Computed properties of Li2PbPAs (P4mm)

Li2PbPAs was built from Cu2PbPAs (P4mm; itself a randomly generated crystal) by replacing Cu by Li.

Structure relaxed by PBEsol in the program VASP. Relaxed separately: the machine-learned potential PET-OMAD-S.

Computing times, on virtual CPUs of a shared server
Method | k-points | One run
PBEsol (VASP) | 10×10×5 | 52 s on 1 CPU
r2SCAN+D3(BJ) (VASP) | 10×10×5 | 5.5 min on 1 CPU
PET-OMAD-S | n/a | under 1 s on 1 CPU
One run is the wall time to compute the 5-atom cell from scratch, at fixed geometry with those k-points, plus any analysis of its bands, orbitals and charges, which differs between methods.

A machine-learned potential finds that this structure, once disturbed, distorts and gains at least 137 meV per atom. The density of states is a broadened average over interpolated bands, and can be 20% or more from the value at the Fermi level itself. The formation energy's elemental references include orthorhombic P.

The crystal is tetragonal (P4mm). Its primitive cell in POSCAR format:
Li2PbPAs
1.0
3.8391 0 0
0 3.8391 0
0 0 7.1029
P Li As Pb
1 2 1 1
Direct
0 0 0.8266
0.5 0 0.5833
0 0.5 0.5833
0.5 0.5 0.3465
0.5 0.5 0.9606

Property | PBEsol | PET-OMAD-S
Formation energy (eV/atom) | −0.091 | −0.089
Volume per atom (Å³) | 20.94 | 20.99
Bulk modulus (GPa) | n/a | 42
Density of states at E_F (states/eV per atom) | 0.40 | n/a

It has no band gap in PBEsol.

At 0 K, PET-OMAD-S finds it unstable, with imaginary vibration in a supercell of 40 atoms (down to 37i cm⁻¹).